Relaxed structures from a DFT study of the reaction O-Hf(NEtMe)3* + O3 → O-Hf(NEtMe)2(NMeCHMe-OOOH)* (oxidant's insertion; following O-H* + Hf(NEtMe)4 → O-Hf(NEtMe)3* + HNEtMe; the grafted Hf is bonded to one O and one OH of the surface) on α-cristobalite SiO2(101) with 4.9 single silanols per nm²

They can include metastable forms and reference structures, such as a clean host or a free molecule. Learned potentials proposed many of the starting structures, and made any amorphous part.

A slab (C9H39HfN3O67Si32), relaxed in r2SCAN+rVV10 with the first 40 atoms held:
151
Lattice="12.8567 0 0 -2.0524 12.6918 0 0 0 27.5" pbc="T T F"
H 7.08 2.814 6
H 3.353 5.987 6
H -0.375 9.16 6
H 8.755 12.333 6
H 1.73 0.184 6.474
H 10.859 3.357 6.474
H 7.132 6.53 6.474
H 3.405 9.703 6.474
O 5.86 1.102 7.332
O 2.133 4.275 7.332
O 11.262 7.448 7.332
O 7.535 10.621 7.332
Si 6.589 2.542 7.355
Si 2.862 5.715 7.355
Si -0.866 8.888 7.355
Si 8.264 12.061 7.355
Si 2.254 0.295 7.843
O 9.267 0.518 7.773
Si 11.383 3.467 7.843
O 5.539 3.691 7.773
Si 7.656 6.64 7.843
O 1.812 6.864 7.773
Si 3.929 9.813 7.843
O 10.941 10.037 7.773
O 0 2.816 7.898
O 9.129 5.989 7.898
O 5.402 9.162 7.898
O 1.675 12.335 7.898
Si 5.232 0.017 8.345
O 2.383 1.84 8.29
Si 1.505 3.19 8.345
O 11.512 5.013 8.29
Si 10.634 6.363 8.345
O 7.785 8.186 8.29
Si 6.907 9.536 8.345
O 4.058 11.358 8.29
O 7.806 2.577 8.414
O 4.078 5.75 8.414
O 0.351 8.923 8.414
O 9.481 12.096 8.414
Si 9.108 1.721 8.853
O 10.406 2.679 8.863
Si 5.377 4.89 8.853
O 6.678 5.848 8.863
Si 1.651 8.065 8.851
O 2.953 9.021 8.863
Si 10.787 11.239 8.854
O -0.777 12.203 8.86
O 5.216 0.67 9.815
O 1.509 3.854 9.811
O 10.639 7.008 9.825
O 6.901 10.17 9.83
O 5.191 4.299 10.346
O 1.463 7.482 10.345
O 8.943 1.154 10.361
O 10.653 10.656 10.356
O 0.007 2.253 11.248
Si 0.816 3.657 11.247
Si 4.514 0.51 11.257
O 9.109 5.417 11.251
Si 9.931 6.813 11.256
O 5.382 8.606 11.311
Si 6.205 9.997 11.272
O 1.659 11.802 11.316
O 3.54 1.761 11.541
O -0.194 4.886 11.546
O 8.938 8.05 11.56
O 5.22 11.248 11.553
Si 9.388 1.417 11.898
Si 5.619 4.563 11.886
Si 1.897 7.759 11.88
Si 11.081 10.923 11.899
O 10.848 0.827 12.229
O 9.476 2.992 12.231
O 7.085 3.96 12.198
O 5.741 6.145 12.176
O 3.348 7.127 12.201
O 2.021 9.331 12.189
O -1.693 12.504 12.21
O 5.711 0.549 12.349
O -0.324 10.343 12.287
Si 12.41 1.194 12.396
O 1.959 3.692 12.383
Si 8.631 4.358 12.389
O 11.074 6.819 12.405
Si 4.901 7.503 12.404
O 7.368 10.018 12.4
Si 1.249 10.729 12.475
Si -0.434 5.979 12.718
Si 8.706 9.163 12.717
Si 4.97 12.376 12.683
O 8.313 0.645 12.839
Si 3.278 2.818 12.754
O 4.549 3.829 12.85
O 0.808 7.01 12.826
O 9.965 10.169 12.802
O -0.135 1.842 13.858
O 8.89 5.021 13.857
O 5.14 8.064 13.912
O 1.667 11.307 13.907
H 0.803 1.834 14.119
O 2.902 2.066 14.12
O -0.741 5.225 14.133
O 8.384 8.431 14.139
O 4.606 11.66 14.115
H 9.804 4.987 14.169
H 6.061 8.186 14.178
H -0.347 4.355 14.267
H 8.767 7.559 14.288
H 1.373 8.953 14.736
H 5.332 11.485 14.727
H 6.373 1.369 14.807
H 3.58 1.613 14.764
H 2.667 7.751 14.896
H -0.927 9.752 14.963
H -0.353 12.156 14.956
H 5.557 2.877 15.19
H 10.472 10.719 15.187
C 2.034 8.462 15.446
C 5.795 1.879 15.574
C -1.438 10.434 15.646
Hf 2.499 11.645 15.714
N 4.586 1.123 15.91
H 0.536 7.007 15.94
C -0.586 11.673 15.907
N 2.902 9.459 16.036
H 2.925 3.404 16.163
H 6.441 2 16.453
C 1.191 7.701 16.469
O 4.582 11.846 16.514
H -1.171 12.396 16.496
H 4.148 7.878 16.634
H 11.192 9.894 16.566
N 0.657 11.393 16.626
H 4.475 3.83 16.901
C 3.875 8.894 16.933
C 3.589 3.201 17.003
H 0.575 8.398 17.039
H 4.763 9.524 16.97
C 3.946 1.718 17.102
H 1.808 7.126 17.161
H 3.041 1.145 17.312
O 4.3 11.904 17.845
H 3.081 3.499 17.923
H 4.613 1.584 17.965
H 3.466 8.852 17.952
C 0.381 11.124 18.027
O 2.984 11.699 17.978
H -0.523 10.518 18.14
H 1.202 10.597 18.506
H 0.215 12.057 18.584

A slab (C9H39HfN3O67Si32), relaxed in r2SCAN+rVV10 with the first 40 atoms held:
151
Lattice="12.8567 0 0 -2.0524 12.6918 0 0 0 27.5" pbc="T T F"
H 7.08 2.814 6
H 3.353 5.987 6
H -0.375 9.16 6
H 8.755 12.333 6
H 1.73 0.184 6.474
H 10.859 3.357 6.474
H 7.132 6.53 6.474
H 3.405 9.703 6.474
O 5.86 1.102 7.332
O 2.133 4.275 7.332
O 11.262 7.448 7.332
O 7.535 10.621 7.332
Si 6.589 2.542 7.355
Si 2.862 5.715 7.355
Si -0.866 8.888 7.355
Si 8.264 12.061 7.355
Si 2.254 0.295 7.843
O 9.267 0.518 7.773
Si 11.383 3.467 7.843
O 5.539 3.691 7.773
Si 7.656 6.64 7.843
O 1.812 6.864 7.773
Si 3.929 9.813 7.843
O 10.941 10.037 7.773
O 0 2.816 7.898
O 9.129 5.989 7.898
O 5.402 9.162 7.898
O 1.675 12.335 7.898
Si 5.232 0.017 8.345
O 2.383 1.84 8.29
Si 1.505 3.19 8.345
O 11.512 5.013 8.29
Si 10.634 6.363 8.345
O 7.785 8.186 8.29
Si 6.907 9.536 8.345
O 4.058 11.358 8.29
O 7.806 2.577 8.414
O 4.078 5.75 8.414
O 0.351 8.923 8.414
O 9.481 12.096 8.414
Si 9.107 1.721 8.853
O 10.407 2.678 8.863
Si 5.377 4.89 8.852
O 6.678 5.848 8.863
Si 1.651 8.066 8.851
O 2.953 9.021 8.863
Si 10.787 11.239 8.856
O -0.777 12.203 8.86
O 5.203 0.662 9.819
O 1.514 3.857 9.808
O 10.643 7.008 9.824
O 6.9 10.17 9.83
O 5.19 4.291 10.341
O 1.462 7.488 10.347
O 8.94 1.155 10.36
O 10.659 10.661 10.361
O 0.038 2.224 11.237
Si 0.821 3.643 11.241
O 9.115 5.401 11.236
Si 4.525 0.488 11.272
Si 9.933 6.8 11.251
O 5.385 8.598 11.303
Si 6.21 9.99 11.275
O 1.685 11.771 11.341
O -0.208 4.855 11.54
O 3.54 1.728 11.579
O 8.934 8.03 11.559
O 5.227 11.238 11.573
Si 9.397 1.412 11.894
Si 5.628 4.554 11.878
Si 1.899 7.739 11.886
Si 11.089 10.908 11.909
O 10.86 0.819 12.207
O 9.49 2.987 12.234
O 7.092 3.946 12.184
O 5.753 6.136 12.164
O 3.354 7.102 12.187
O 2.025 9.3 12.24
O -1.688 12.486 12.241
O 5.733 0.544 12.349
O -0.314 10.328 12.29
Si 12.419 1.182 12.392
O 1.968 3.696 12.372
Si 8.637 4.349 12.379
O 11.074 6.801 12.401
Si 4.905 7.49 12.391
O 7.376 10.003 12.399
Si 1.258 10.706 12.504
Si -0.439 5.951 12.711
Si 8.71 9.143 12.718
Si 4.988 12.37 12.704
O 8.331 0.641 12.843
Si 3.282 2.823 12.757
O 4.559 3.822 12.845
O 0.808 6.975 12.815
O 9.975 10.139 12.802
O -0.149 1.859 13.847
O 8.887 5.024 13.844
O 5.142 8.047 13.899
O 1.666 11.288 13.934
H 0.782 1.857 14.127
O 2.878 2.123 14.147
O -0.745 5.193 14.124
O 8.384 8.406 14.136
O 4.631 11.676 14.141
H -0.391 4.301 14.232
H 9.8 4.988 14.162
H 6.062 8.2 14.155
H 8.741 7.521 14.27
H 6.119 1.521 14.634
H 3.52 1.609 14.744
H 5.336 11.565 14.79
H 2.765 6.813 14.924
H 1.149 8.816 15.017
H -1.241 10.085 15.043
H -0.245 12.389 14.974
H 10.398 11.362 15.056
H 5.419 2.935 15.419
H 1.144 6.43 15.5
C 5.705 1.885 15.572
C -1.649 10.91 15.63
C 2.056 6.977 15.736
Hf 2.424 11.641 15.776
C 1.71 8.453 15.883
C -0.577 11.952 15.919
N 4.542 1.09 15.97
N 2.809 9.374 16.108
H 6.502 1.859 16.322
H 4.308 7.937 16.274
H 1.026 0.082 16.501
H 10.771 10.504 16.543
O 4.514 11.776 16.544
H 3.421 2.74 16.615
N 0.589 11.448 16.645
H 2.472 6.559 16.653
H 1.025 8.582 16.738
C 3.924 8.806 16.812
H 4.716 9.538 16.928
C 3.792 1.789 17.029
H 2.919 1.184 17.277
H 3.605 8.461 17.806
H -0.48 10.157 17.93
O 4.262 11.717 17.887
C 0.225 10.997 17.971
O 2.94 11.551 18.025
H 5.415 2.759 18.12
C 4.573 2.09 18.303
H 1.095 10.669 18.533
H -0.268 11.797 18.544
H 4.946 1.174 18.759
H 3.913 2.584 19.019

A slab (C9H39HfN3O67Si32), relaxed in r2SCAN+rVV10 with the first 40 atoms held:
151
Lattice="12.8567 0 0 -2.0524 12.6918 0 0 0 27.5" pbc="T T F"
H 7.08 2.814 6
H 3.353 5.987 6
H -0.375 9.16 6
H 8.755 12.333 6
H 1.73 0.184 6.474
H 10.859 3.357 6.474
H 7.132 6.53 6.474
H 3.405 9.703 6.474
O 5.86 1.102 7.332
O 2.133 4.275 7.332
O 11.262 7.448 7.332
O 7.535 10.621 7.332
Si 6.589 2.542 7.355
Si 2.862 5.715 7.355
Si -0.866 8.888 7.355
Si 8.264 12.061 7.355
Si 2.254 0.295 7.843
O 9.267 0.518 7.773
Si 11.383 3.467 7.843
O 5.539 3.691 7.773
Si 7.656 6.64 7.843
O 1.812 6.864 7.773
Si 3.929 9.813 7.843
O 10.941 10.037 7.773
O 0 2.816 7.898
O 9.129 5.989 7.898
O 5.402 9.162 7.898
O 1.675 12.335 7.898
Si 5.232 0.017 8.345
O 2.383 1.84 8.29
Si 1.505 3.19 8.345
O 11.512 5.013 8.29
Si 10.634 6.363 8.345
O 7.785 8.186 8.29
Si 6.907 9.536 8.345
O 4.058 11.358 8.29
O 7.806 2.577 8.414
O 4.078 5.75 8.414
O 0.351 8.923 8.414
O 9.481 12.096 8.414
Si 1.652 8.065 8.85
Si 9.108 1.721 8.854
O 10.406 2.679 8.863
Si 5.376 4.889 8.853
O 6.678 5.848 8.863
O 2.952 9.022 8.863
Si 10.786 11.239 8.855
O -0.777 12.202 8.861
O 5.204 0.658 9.823
O 1.51 3.867 9.803
O 10.642 7.006 9.825
O 6.908 10.18 9.824
O 5.189 4.296 10.345
O 1.47 7.477 10.343
O 8.943 1.154 10.361
O 10.65 10.661 10.359
O 0.024 2.249 11.236
Si 0.815 3.663 11.236
Si 4.523 0.5 11.276
O 9.11 5.42 11.256
Si 9.936 6.813 11.258
O 5.387 8.603 11.276
Si 6.206 9.998 11.261
O 1.661 11.796 11.354
O -0.208 4.88 11.537
O 5.219 11.244 11.55
O 3.551 1.752 11.576
O 8.95 8.057 11.559
Si 9.392 1.415 11.898
Si 5.622 4.564 11.884
Si 1.904 7.746 11.879
Si 11.077 10.929 11.903
O 10.858 0.834 12.221
O 9.477 2.991 12.232
O 7.086 3.958 12.195
O 5.75 6.147 12.163
O 3.361 7.13 12.201
O 2.014 9.315 12.202
O -1.685 12.508 12.216
O -0.333 10.335 12.289
O 5.726 0.533 12.361
Si 12.419 1.201 12.391
O 1.968 3.721 12.36
Si 8.632 4.357 12.389
O 11.078 6.818 12.409
Si 4.917 7.51 12.384
O 7.364 10.014 12.393
Si 1.24 10.709 12.493
Si -0.434 5.969 12.716
Si 8.706 9.169 12.714
Si 4.986 12.358 12.699
O 8.326 0.636 12.842
Si 3.273 2.838 12.757
O 0.815 6.991 12.818
O 9.956 10.186 12.811
O 4.551 3.838 12.855
O -0.128 1.866 13.846
O 8.887 5.019 13.859
O 5.185 8.092 13.878
O 1.646 11.251 13.944
H 0.814 1.882 14.096
O 2.843 2.13 14.133
O -0.731 5.211 14.13
H 6.11 8.236 14.122
O 8.381 8.434 14.134
O 4.646 11.625 14.123
H -0.368 4.324 14.244
H 9.8 4.984 14.174
H 8.764 7.564 14.286
H 3.462 1.581 14.748
H 1.656 8.636 14.741
H 6.172 1.249 14.789
H 5.343 11.564 14.787
H -0.704 9.184 14.882
H -0.531 11.652 15.014
H 3.536 6.891 15.081
H 5.403 2.774 15.235
H 1.883 6.271 15.157
H 10.568 9.885 15.194
C 5.631 1.758 15.581
C -1.297 9.732 15.616
C 2.61 6.914 15.653
C 2.031 8.323 15.717
Hf 2.396 11.56 15.781
N 4.398 1.047 15.937
C -0.668 11.086 15.938
N 2.897 9.38 16.216
H 6.301 1.843 16.447
H 1.15 8.303 16.377
H 1.717 1.274 16.548
H -1.412 9.114 16.507
H 3.687 2.881 16.621
H 2.799 6.502 16.644
H -1.37 11.662 16.56
O 4.452 11.832 16.552
N 0.607 11.021 16.654
H 4.492 8.203 16.849
C 3.755 1.848 16.993
C 3.789 8.941 17.253
C 2.373 1.393 17.412
H 4.349 9.771 17.667
H 4.418 1.882 17.868
H 0.142 9.411 17.945
O 4.153 12.112 17.865
H 2.407 0.449 17.952
C 0.421 10.474 17.981
O 2.84 11.895 18.018
H 1.931 2.146 18.067
H 3.232 8.436 18.055
H -0.392 10.993 18.509
H 1.327 10.555 18.576

A slab (C9H39HfN3O67Si32), relaxed in r2SCAN+rVV10 with the first 40 atoms held:
151
Lattice="12.8567 0 0 -2.0524 12.6918 0 0 0 27.5" pbc="T T F"
H 7.08 2.814 6
H 3.353 5.987 6
H -0.375 9.16 6
H 8.755 12.333 6
H 1.73 0.184 6.474
H 10.859 3.357 6.474
H 7.132 6.53 6.474
H 3.405 9.703 6.474
O 5.86 1.102 7.332
O 2.133 4.275 7.332
O 11.262 7.448 7.332
O 7.535 10.621 7.332
Si 6.589 2.542 7.355
Si 2.862 5.715 7.355
Si -0.866 8.888 7.355
Si 8.264 12.061 7.355
Si 2.254 0.294 7.843
O 9.266 0.518 7.774
Si 11.383 3.467 7.843
O 5.539 3.691 7.774
Si 7.656 6.64 7.843
O 1.812 6.864 7.774
Si 3.929 9.813 7.843
O 10.942 10.037 7.774
O 0 2.816 7.898
O 9.129 5.989 7.898
O 5.402 9.162 7.898
O 1.675 12.335 7.898
Si 5.232 0.017 8.345
O 2.383 1.84 8.29
Si 1.505 3.19 8.345
O 11.512 5.013 8.29
Si 10.634 6.363 8.345
O 7.785 8.186 8.29
Si 6.907 9.536 8.345
O 4.058 11.358 8.29
O 7.806 2.577 8.414
O 4.078 5.75 8.414
O 0.351 8.923 8.414
O 9.48 12.096 8.414
Si 1.651 8.064 8.846
Si 9.104 1.718 8.851
O 10.407 2.672 8.866
Si 5.381 4.895 8.854
O 6.681 5.851 8.862
O 2.951 9.023 8.863
Si 10.781 11.238 8.852
O -0.777 12.196 8.863
O 5.236 0.679 9.816
O 1.502 3.803 9.84
O 10.654 6.993 9.829
O 6.93 10.183 9.824
O 8.895 1.131 10.343
O 1.468 7.455 10.327
O 10.599 10.649 10.344
O 5.214 4.348 10.365
Si 4.538 0.448 11.249
O 5.48 8.492 11.21
O 1.679 11.74 11.204
O 0.039 2.192 11.323
Si 0.843 3.601 11.301
O 9.215 5.314 11.253
Si 9.993 6.736 11.274
Si 6.267 9.903 11.26
O 3.575 1.676 11.63
O -0.137 4.84 11.631
O 8.961 7.938 11.602
O 5.224 11.088 11.62
Si 1.946 7.717 11.849
Si 9.389 1.321 11.873
Si 5.683 4.561 11.903
Si 11.077 10.86 11.878
O 10.845 0.678 12.1
O 3.411 7.094 12.122
O 2.089 9.296 12.141
O -0.311 10.245 12.138
O 7.145 3.93 12.169
O -1.673 12.427 12.248
O 9.503 2.879 12.266
O 5.806 6.122 12.302
Si 1.241 10.658 12.34
O 5.727 0.416 12.358
Si 12.377 1.097 12.404
O 2.002 3.596 12.428
Si 8.703 4.275 12.394
O 11.135 6.764 12.413
Si 4.949 7.485 12.374
O 7.42 9.928 12.393
Si 8.749 9.069 12.742
Si 4.994 12.256 12.7
O 8.325 0.534 12.821
Si 3.354 2.791 12.799
O 4.621 3.794 12.838
Si -0.362 5.961 12.792
O 0.885 6.996 12.823
O 10.015 10.07 12.814
O 5.15 8.248 13.808
O 1.592 11.282 13.773
O 12.477 1.671 13.915
O 8.955 4.933 13.864
H 6.214 1.87 14.099
H 0.455 2.042 14.221
O 3.087 2.116 14.237
H 9.856 4.864 14.209
O -0.628 5.308 14.237
H 6.016 8.119 14.218
O 8.421 8.37 14.177
O 4.618 11.564 14.163
H 8.826 7.513 14.35
H 4.906 10.646 14.286
H 3.822 1.79 14.816
H 0.157 5.084 14.799
H 2.193 8.59 14.782
H 1.785 0.043 14.912
O 2.573 5.25 15.007
H -1.035 10.367 15.041
C 6.218 1.938 15.184
H 10.48 11.508 15.186
H 6.007 2.983 15.434
Hf 2.531 11.785 15.422
H 7.231 1.706 15.54
O 3.647 5.539 15.637
C -1.476 11.137 15.677
N 5.227 1.045 15.776
O 1.547 4.885 15.762
C 1.905 8.539 15.834
C -0.495 12.29 15.881
H 1.606 7.513 16.046
H 1.033 9.183 15.985
H 1.08 0.381 16.49
H 3.921 8.299 16.515
N 3.436 10.341 16.541
N 0.754 11.891 16.516
H 11.084 10.678 16.622
C 3.059 8.951 16.725
H 4.243 3.35 16.946
H 3.022 2.092 17.125
H 5.47 10.115 17.075
C 5.05 1.347 17.204
H 4.852 11.766 17.187
C 4.588 10.715 17.341
C 4.004 2.422 17.471
H 6.02 1.637 17.631
H 4.752 0.434 17.743
H 2.801 8.782 17.783
C 0.605 11.592 17.919
H -0.114 10.779 18.085
H 4.405 10.565 18.414
H 1.556 11.279 18.35
H 3.938 2.645 18.538
H 0.234 12.467 18.473

A slab (C9H39HfN3O64Si32), relaxed in r2SCAN+rVV10 with the first 40 atoms held:
148
Lattice="12.8567 0 0 -2.0524 12.6918 0 0 0 27.5" pbc="T T F"
H 7.08 2.814 6
H 3.353 5.987 6
H -0.375 9.16 6
H 8.755 12.333 6
H 1.73 0.184 6.474
H 10.859 3.357 6.474
H 7.132 6.53 6.474
H 3.405 9.703 6.474
O 5.86 1.102 7.332
O 2.133 4.275 7.332
O 11.262 7.448 7.332
O 7.535 10.621 7.332
Si 6.589 2.542 7.355
Si 2.862 5.715 7.355
Si -0.866 8.888 7.355
Si 8.264 12.061 7.355
Si 2.254 0.294 7.843
O 9.266 0.518 7.774
Si 11.383 3.467 7.843
O 5.539 3.691 7.774
Si 7.656 6.64 7.843
O 1.812 6.864 7.774
Si 3.929 9.813 7.843
O 10.942 10.037 7.774
O 0 2.816 7.898
O 9.129 5.989 7.898
O 5.402 9.162 7.898
O 1.675 12.335 7.898
Si 5.232 0.017 8.345
O 2.383 1.84 8.29
Si 1.505 3.19 8.345
O 11.512 5.013 8.29
Si 10.634 6.363 8.345
O 7.785 8.186 8.29
Si 6.907 9.536 8.345
O 4.058 11.358 8.29
O 7.806 2.577 8.414
O 4.078 5.75 8.414
O 0.351 8.923 8.414
O 9.48 12.096 8.414
Si 9.107 1.72 8.852
O 10.407 2.677 8.865
Si 5.378 4.892 8.852
O 6.679 5.85 8.863
Si 1.651 8.063 8.851
O 2.952 9.021 8.863
Si 10.781 11.238 8.853
O -0.776 12.196 8.863
O 5.221 0.685 9.812
O 1.524 3.827 9.826
O 10.656 7.003 9.824
O 6.907 10.184 9.826
O 1.471 7.454 10.336
O 8.935 1.142 10.354
O 5.201 4.314 10.35
O 10.591 10.663 10.35
O 9.191 5.345 11.241
O 5.46 8.523 11.247
O 1.711 11.724 11.22
Si 4.54 0.45 11.254
O 0.07 2.172 11.257
Si 0.857 3.591 11.271
Si 9.98 6.76 11.263
Si 6.253 9.933 11.275
O 3.552 1.664 11.637
O -0.164 4.804 11.595
O 8.959 7.967 11.592
O 5.232 11.128 11.658
Si 9.411 1.364 11.888
Si 5.667 4.538 11.885
Si 1.936 7.702 11.868
Si 11.081 10.862 11.883
O -0.309 10.246 12.122
O 10.874 0.755 12.17
O 7.135 3.921 12.156
O 5.797 6.107 12.239
O 3.403 7.089 12.155
O 2.063 9.274 12.178
O 5.746 0.473 12.339
O 9.516 2.93 12.259
O -1.667 12.428 12.265
Si 12.429 1.122 12.395
O 2.002 3.621 12.408
Si 8.681 4.305 12.381
O 11.135 6.78 12.396
Si 4.95 7.473 12.379
O 7.422 9.956 12.393
Si 1.242 10.658 12.365
Si -0.388 5.929 12.74
Si 8.744 9.09 12.74
Si 5.001 12.314 12.724
O 8.343 0.584 12.829
Si 3.334 2.781 12.805
O 4.609 3.784 12.841
O 0.874 6.936 12.824
O 10.018 10.076 12.822
O 8.917 4.982 13.847
O 5.187 8.139 13.849
O 1.571 11.29 13.788
O -0.186 1.79 13.863
H 0.728 1.778 14.184
H 6.096 1.754 14.241
O 3.016 2.129 14.237
H 9.828 4.95 14.171
O -0.727 5.214 14.166
H 6.104 8.135 14.158
O 8.391 8.372 14.161
O 4.604 11.709 14.206
H -0.311 4.364 14.343
H 8.778 7.506 14.33
H 4.985 10.873 14.503
H 2.646 8.674 14.741
H 3.717 1.736 14.866
H -1.101 10.375 15.048
H 1.821 0.024 15.151
C 6.031 1.876 15.32
H 10.464 11.564 15.263
H 5.882 2.947 15.5
Hf 2.436 11.749 15.517
C -1.52 11.11 15.737
H 6.999 1.597 15.758
C 2.351 8.475 15.774
N 4.925 1.093 15.88
H 2.238 7.396 15.881
H 1.376 8.937 15.954
C -0.479 12.174 16.07
H 4.357 8.499 16.546
N 3.575 10.445 16.586
H 10.993 10.585 16.629
N 0.756 11.643 16.637
C 3.401 9.012 16.731
H 1.138 0.225 16.759
H 4.088 3.573 16.754
H 2.733 2.469 16.986
H 5.608 10.509 17.197
C 4.663 1.539 17.265
H 4.743 12.049 17.297
C 3.725 2.736 17.353
C 4.633 10.967 17.429
H 5.623 1.783 17.743
H 4.232 0.715 17.842
H 3.118 8.772 17.77
H -0.095 10.265 18.015
C 0.59 11.122 17.975
H 3.63 3.075 18.387
H 1.553 10.791 18.369
H 4.436 10.784 18.496
H 0.189 11.888 18.656

A slab (C9H39HfN3O67Si32), relaxed in r2SCAN+rVV10 with the first 40 atoms held:
151
Lattice="12.8567 0 0 -2.0524 12.6918 0 0 0 27.5" pbc="T T F"
H 7.08 2.814 6
H 3.353 5.987 6
H -0.375 9.16 6
H 8.755 12.333 6
H 1.73 0.184 6.474
H 10.859 3.357 6.474
H 7.132 6.53 6.474
H 3.405 9.703 6.474
O 5.86 1.102 7.332
O 2.133 4.275 7.332
O 11.262 7.448 7.332
O 7.535 10.621 7.332
Si 6.589 2.542 7.355
Si 2.862 5.715 7.355
Si -0.866 8.888 7.355
Si 8.264 12.061 7.355
Si 2.254 0.295 7.843
O 9.267 0.518 7.773
Si 11.383 3.467 7.843
O 5.539 3.691 7.773
Si 7.656 6.64 7.843
O 1.812 6.864 7.773
Si 3.929 9.813 7.843
O 10.941 10.037 7.773
O 0 2.816 7.898
O 9.129 5.989 7.898
O 5.402 9.162 7.898
O 1.675 12.335 7.898
Si 5.232 0.017 8.345
O 2.383 1.84 8.29
Si 1.505 3.19 8.345
O 11.512 5.013 8.29
Si 10.634 6.363 8.345
O 7.785 8.186 8.29
Si 6.907 9.536 8.345
O 4.058 11.358 8.29
O 7.806 2.577 8.414
O 4.078 5.75 8.414
O 0.351 8.923 8.414
O 9.481 12.096 8.414
Si 9.098 1.719 8.84
Si 1.652 8.064 8.849
O 10.407 2.666 8.869
Si 5.38 4.892 8.852
O 6.68 5.852 8.861
O 2.953 9.022 8.864
Si 10.78 11.239 8.858
O -0.773 12.192 8.863
O 5.263 0.674 9.813
O 1.522 3.794 9.841
O 10.68 6.983 9.837
O 6.915 10.187 9.826
O 8.818 1.127 10.315
O 1.478 7.47 10.34
O 5.219 4.319 10.351
O 10.595 10.684 10.366
Si 4.575 0.444 11.248
O 5.529 8.469 11.233
O 1.764 11.707 11.221
Si 0.926 3.557 11.325
O 9.271 5.284 11.252
Si 10.047 6.705 11.291
Si 6.293 9.891 11.278
O 0.147 2.137 11.352
O 3.59 1.652 11.601
O 9.013 7.899 11.639
O -0.093 4.77 11.66
O 5.239 11.051 11.698
O 10.876 0.622 11.847
Si 9.418 1.291 11.803
Si 5.715 4.506 11.881
Si 1.973 7.699 11.864
Si 11.094 10.858 11.901
O 7.192 3.886 12.111
O 3.444 7.083 12.118
O -0.284 10.248 12.101
O 9.563 2.839 12.224
O 2.097 9.271 12.203
O 5.781 0.455 12.348
O 5.837 6.072 12.275
Si 1.262 10.648 12.349
Si 12.345 1.065 12.375
O 2.101 3.612 12.427
Si 8.746 4.224 12.363
O 11.19 6.71 12.436
Si 4.991 7.439 12.371
O 7.473 9.916 12.383
O -1.673 12.404 12.358
Si 5.034 12.282 12.71
O 8.399 0.515 12.81
Si 3.407 2.717 12.836
O 4.694 3.728 12.842
Si -0.309 5.897 12.803
O 0.932 6.938 12.835
Si 8.787 9.047 12.756
O 10.065 10.03 12.845
O 12.134 1.68 13.843
O 5.199 8.139 13.836
O 1.557 11.296 13.789
O 8.969 4.85 13.854
O 3.232 2.012 14.239
H 6.401 1.97 14.168
H 9.871 4.782 14.198
H 6.111 8.123 14.159
O 8.416 8.361 14.191
O 4.626 11.716 14.219
O -0.581 5.243 14.261
H 8.829 7.513 14.384
H 4.873 10.806 14.433
H -0.06 1.75 14.549
H 0.065 4.626 14.64
H 2.255 8.662 14.753
H 1.899 0.382 15.025
H 2.141 2.79 15.013
C 6.505 1.964 15.251
H 4.474 1.867 15.367
Hf 2.458 11.999 15.369
H 7.375 1.368 15.53
H 6.664 2.996 15.57
O 1.45 3.285 15.592
H -1.485 11.014 15.589
H 10.409 12.49 15.694
C 1.926 8.617 15.792
N 5.279 1.406 15.863
H 1.003 9.195 15.884
H 1.7 7.576 16.026
C 1.708 0.078 16.059
O 0.664 2.201 16.111
C -1.616 11.947 16.143
N 3.319 10.543 16.444
H 3.918 8.546 16.59
N 0.83 12.15 16.589
C 3.007 9.15 16.711
O 1.552 1.325 16.833
H 5.283 3.91 17.037
H 4.639 12.089 17.033
H 5.348 10.477 17.063
H 3.645 3.241 17.155
H -1.872 11.718 17.177
C 5.196 1.755 17.312
C 4.42 11.035 17.254
C 4.665 3.16 17.534
H 6.196 1.634 17.737
H 4.535 1.038 17.803
H 2.7 9.042 17.764
H 0.072 10.669 17.921
C 0.676 11.584 17.926
H 4.203 10.967 18.329
H 1.656 11.324 18.324
H 4.652 3.39 18.6
H 0.208 12.294 18.614
